Relaxed structures from a DFT study of N on O's site in Ga2O3 (C2/m); at a 4-fold site of O

They can include metastable forms, forms that only their symmetry keeps from distorting, and reference structures, such as a clean host or a free molecule. Many lattices were held, and may come from another functional. Learned potentials proposed many of the starting structures, and made any amorphous part.

A supercell with the defect (32 Ga, 1 N and 47 O atoms, charge -1), relaxed in r2SCAN:
80
Lattice="-7.5171 -1.5199 5.6388 -6.1283 7.5996 -0.0022 -4.7395 -7.5996 -5.6432" pbc="T T T"
O -8.834 -3.035 -5.285
Ga -6.95 -6.084 -4.596
Ga -6.952 -3.04 -4.592
O -5.037 -6.078 -4.28
O -11.161 -1.527 -4.29
Ga -4.044 -4.554 -3.995
Ga -10.162 -3.038 -3.968
Ga -10.175 -0.003 -3.997
O -7.292 -7.609 -3.44
O -7.304 -4.564 -3.427
O -7.321 -1.519 -3.443
O -9.67 -6.08 -2.206
O -9.685 -3.042 -2.198
O -3.554 -1.516 -2.211
O -9.716 -0.034 -2.233
O -9.709 3.069 -2.236
Ga -6.806 -4.565 -1.654
Ga -12.974 -3.063 -1.693
Ga -6.84 -1.506 -1.667
Ga -12.934 -0.002 -1.666
Ga -6.877 1.526 -1.616
O -11.957 -4.568 -1.368
O -5.838 -3.025 -1.391
O -11.975 -1.547 -1.397
O -5.82 0 -1.401
O -11.928 1.515 -1.386
O -5.815 3.049 -1.398
Ga -10.036 -7.599 -1.055
Ga -9.986 1.518 -1.06
Ga -10.042 -4.562 -1.049
Ga -3.927 -3.039 -1.046
Ga -10.066 -1.521 -1.037
Ga -3.928 0 -1.05
O -8.15 -4.569 -0.353
O -14.292 -3.045 -0.361
O -8.169 -1.555 -0.366
O -14.278 0.002 -0.361
O -2.031 0.009 -0.362
O -8.162 4.599 -0.376
N -8.197 1.519 -0.319
O -10.215 -6.083 0.348
O -16.345 -1.515 0.344
O -10.277 -0.07 0.348
O -10.27 3.109 0.343
O -10.225 -3.062 0.354
O -4.092 -1.504 0.352
O -4.091 1.522 0.357
Ga -8.333 -3.021 1.04
Ga -8.336 0.056 0.996
Ga -8.332 2.981 0.992
Ga -8.33 6.061 1.03
Ga -14.462 -1.513 1.051
Ga -14.453 1.522 1.055
O -12.562 -4.555 1.361
O -6.431 -3.029 1.391
O -12.562 -1.531 1.375
O -6.411 -0.005 1.416
O -12.545 1.525 1.379
O -6.409 3.046 1.411
Ga -11.556 -3.042 1.66
Ga -5.417 -1.519 1.667
Ga -11.564 -0.008 1.671
Ga -5.427 1.52 1.664
Ga -11.553 3.051 1.666
O -8.691 -4.548 2.199
O -8.693 -1.493 2.183
O -14.801 0.005 2.203
O -8.687 4.532 2.174
O -8.764 1.52 2.257
O -11.075 -0.002 3.44
O -11.077 3.05 3.441
O -11.051 6.076 3.436
Ga -8.224 -1.508 3.953
Ga -8.223 1.514 3.988
Ga -14.34 3.043 3.972
O -7.21 -0.001 4.275
O -13.345 4.574 4.25
Ga -11.442 1.521 4.587
Ga -11.439 4.564 4.595
O -9.557 1.521 5.301

A supercell with the defect (32 Ga, 1 N and 47 O atoms, charge -1), relaxed in HSE06:
80
Lattice="-7.5171 -1.5199 5.6388 -6.1283 7.5996 -0.0022 -4.7395 -7.5996 -5.6432" pbc="T T T"
O -8.831 -3.035 -5.275
Ga -6.946 -6.085 -4.596
Ga -6.949 -3.041 -4.592
O -5.031 -6.079 -4.283
O -11.155 -1.527 -4.295
Ga -4.049 -4.555 -3.996
Ga -10.168 -3.039 -3.971
Ga -10.179 -0.004 -3.999
O -7.268 -7.609 -3.439
O -7.281 -4.566 -3.427
O -7.296 -1.52 -3.441
O -9.694 -6.08 -2.205
O -9.71 -3.041 -2.2
O -3.581 -1.518 -2.213
O -9.736 -0.033 -2.236
O -9.73 3.068 -2.237
Ga -6.802 -4.567 -1.653
Ga -12.967 -3.062 -1.691
Ga -6.834 -1.508 -1.665
Ga -12.929 -0.002 -1.664
Ga -6.874 1.525 -1.612
O -11.962 -4.567 -1.363
O -5.844 -3.028 -1.386
O -11.98 -1.546 -1.392
O -5.827 -0.001 -1.393
O -11.934 1.515 -1.382
O -5.822 3.049 -1.392
Ga -10.039 -7.598 -1.055
Ga -3.933 -0.001 -1.052
Ga -9.986 1.518 -1.065
Ga -10.045 -4.561 -1.048
Ga -3.931 -3.041 -1.045
Ga -10.068 -1.519 -1.038
O -8.153 -4.57 -0.363
O -14.294 -3.046 -0.372
O -8.171 -1.558 -0.377
O -14.281 0.002 -0.371
O -2.034 0.01 -0.373
O -8.164 4.602 -0.387
N -8.202 1.519 -0.323
O -10.213 -6.082 0.359
O -10.223 -3.063 0.364
O -16.342 -1.515 0.355
O -4.09 -1.502 0.362
O -10.276 -0.075 0.358
O -4.089 1.521 0.365
O -10.268 3.114 0.354
Ga -8.329 -3.018 1.041
Ga -8.332 0.061 0.995
Ga -8.329 2.977 0.992
Ga -8.328 6.059 1.031
Ga -14.458 -1.513 1.054
Ga -14.45 1.523 1.057
O -12.557 -4.557 1.358
O -6.425 -3.027 1.387
O -12.558 -1.532 1.371
O -6.403 -0.003 1.411
O -12.54 1.525 1.374
O -6.402 3.044 1.404
Ga -11.563 -3.043 1.657
Ga -5.423 -1.517 1.665
Ga -11.57 -0.008 1.667
Ga -5.429 1.521 1.663
Ga -11.56 3.052 1.663
O -8.665 -4.547 2.201
O -8.668 -1.492 2.184
O -14.778 0.005 2.205
O -8.661 4.531 2.176
O -8.74 1.519 2.261
O -11.101 -0.002 3.437
O -11.102 3.049 3.438
O -11.077 6.077 3.435
Ga -8.218 -1.507 3.954
Ga -8.217 1.515 3.992
Ga -14.334 3.045 3.974
O -7.216 0 4.281
O -13.35 4.576 4.254
Ga -11.447 1.52 4.584
Ga -11.441 4.563 4.593
O -9.56 1.52 5.291

A supercell with the defect (32 Ga, 1 N and 47 O atoms, charge -1), relaxed in PBEsol:
80
Lattice="-7.5171 -1.5199 5.6388 -6.1283 7.5996 -0.0022 -4.7395 -7.5996 -5.6432" pbc="T T T"
O -8.834 -3.035 -5.286
Ga -6.947 -6.084 -4.594
Ga -6.95 -3.041 -4.591
O -5.034 -6.078 -4.279
O -11.158 -1.527 -4.29
Ga -4.043 -4.554 -3.992
Ga -10.162 -3.039 -3.966
Ga -10.174 -0.004 -3.994
O -7.298 -7.609 -3.441
O -7.31 -4.565 -3.428
O -7.327 -1.52 -3.443
O -9.664 -6.08 -2.204
O -9.679 -3.042 -2.197
O -3.549 -1.517 -2.211
O -9.707 -0.033 -2.232
O -9.701 3.068 -2.234
Ga -6.807 -4.567 -1.656
Ga -12.973 -3.063 -1.694
Ga -6.84 -1.507 -1.669
Ga -12.935 -0.003 -1.668
Ga -6.88 1.525 -1.615
O -11.96 -4.568 -1.368
O -5.841 -3.026 -1.393
O -11.977 -1.547 -1.399
O -5.824 0 -1.402
O -11.93 1.515 -1.388
O -5.819 3.048 -1.399
Ga -10.038 -7.599 -1.056
Ga -3.931 -0.001 -1.052
Ga -9.987 1.518 -1.06
Ga -10.044 -4.562 -1.05
Ga -3.929 -3.04 -1.048
Ga -10.066 -1.521 -1.04
O -8.15 -4.569 -0.352
O -14.291 -3.045 -0.361
O -8.168 -1.554 -0.366
O -14.277 0.002 -0.36
O -2.031 0.009 -0.362
O -8.161 4.598 -0.376
N -8.198 1.519 -0.316
O -10.216 -6.083 0.348
O -16.346 -1.515 0.344
O -10.279 -0.069 0.347
O -10.272 3.108 0.343
O -10.225 -3.061 0.353
O -4.093 -1.504 0.351
O -4.092 1.521 0.355
Ga -8.33 -3.02 1.043
Ga -8.334 0.058 0.996
Ga -8.33 2.98 0.993
Ga -8.329 6.061 1.033
Ga -14.46 -1.513 1.054
Ga -14.451 1.522 1.058
O -12.559 -4.556 1.362
O -6.428 -3.027 1.393
O -12.56 -1.531 1.376
O -6.408 -0.004 1.416
O -12.543 1.525 1.38
O -6.406 3.045 1.411
Ga -11.557 -3.043 1.662
Ga -5.417 -1.518 1.669
Ga -11.564 -0.008 1.671
Ga -5.425 1.521 1.667
Ga -11.554 3.051 1.667
O -8.696 -4.547 2.199
O -8.698 -1.491 2.181
O -14.806 0.005 2.204
O -8.691 4.531 2.174
O -8.771 1.52 2.257
O -11.071 -0.002 3.439
O -11.072 3.049 3.441
O -11.045 6.077 3.437
Ga -8.224 -1.508 3.95
Ga -8.223 1.514 3.985
Ga -14.339 3.044 3.971
O -13.348 4.575 4.249
O -7.214 -0.001 4.275
Ga -11.445 1.52 4.584
Ga -11.44 4.564 4.593
O -9.557 1.52 5.301

A supercell with the defect (32 Ga, 1 N and 47 O atoms, charge -1), relaxed in RPBE:
80
Lattice="-7.5171 -1.5199 5.6388 -6.1283 7.5996 -0.0022 -4.7395 -7.5996 -5.6432" pbc="T T T"
O -8.845 -3.036 -5.299
Ga -6.958 -6.084 -4.585
Ga -6.959 -3.04 -4.583
O -5.042 -6.078 -4.265
O -11.166 -1.526 -4.276
Ga -4.037 -4.555 -3.99
Ga -10.155 -3.037 -3.963
Ga -10.168 -0.002 -3.991
O -7.347 -7.609 -3.432
O -7.358 -4.564 -3.421
O -7.375 -1.519 -3.438
O -9.616 -6.081 -2.212
O -9.627 -3.042 -2.204
O -3.498 -1.515 -2.217
O -9.656 -0.034 -2.239
O -9.649 3.068 -2.242
Ga -6.811 -4.566 -1.658
Ga -12.982 -3.065 -1.698
Ga -6.847 -1.505 -1.672
Ga -12.938 -0.002 -1.668
Ga -6.886 1.526 -1.615
O -11.953 -4.568 -1.38
O -5.832 -3.024 -1.41
O -11.968 -1.549 -1.417
O -5.816 0 -1.417
O -11.92 1.515 -1.404
O -5.811 3.047 -1.414
Ga -10.029 -7.599 -1.066
Ga -10.034 -4.563 -1.059
Ga -3.919 -3.039 -1.059
Ga -3.923 -0.001 -1.059
Ga -9.975 1.518 -1.062
Ga -10.057 -1.522 -1.049
O -8.157 -1.551 -0.352
O -8.151 4.595 -0.362
O -8.139 -4.568 -0.339
O -14.281 -3.044 -0.347
O -14.266 0.003 -0.347
O -2.022 0.008 -0.347
N -8.187 1.518 -0.305
O -10.225 -6.083 0.335
O -10.235 -3.061 0.34
O -16.356 -1.514 0.331
O -4.104 -1.505 0.338
O -10.29 -0.064 0.332
O -4.104 1.522 0.344
O -10.283 3.103 0.327
Ga -8.342 0.057 1.002
Ga -8.339 2.981 0.998
Ga -8.339 6.062 1.043
Ga -8.339 -3.022 1.051
Ga -14.469 -1.513 1.062
Ga -14.461 1.521 1.067
O -12.566 -4.555 1.376
O -6.435 -3.029 1.406
O -12.566 -1.53 1.387
O -6.417 -0.006 1.434
O -12.55 1.525 1.392
O -6.416 3.048 1.429
Ga -11.549 -3.042 1.664
Ga -5.411 -1.52 1.672
Ga -11.557 -0.007 1.675
Ga -5.424 1.521 1.668
Ga -11.546 3.05 1.67
O -8.744 -4.548 2.206
O -8.747 -1.491 2.187
O -14.855 0.004 2.21
O -8.743 4.53 2.179
O -8.822 1.52 2.261
O -11.023 -0.003 3.435
O -11.025 3.051 3.436
O -10.996 6.076 3.431
Ga -8.233 -1.507 3.948
Ga -8.229 1.514 3.979
Ga -14.345 3.043 3.969
O -13.342 4.576 4.237
O -7.207 -0.001 4.263
Ga -11.435 1.521 4.577
Ga -11.433 4.564 4.587
O -9.547 1.52 5.313
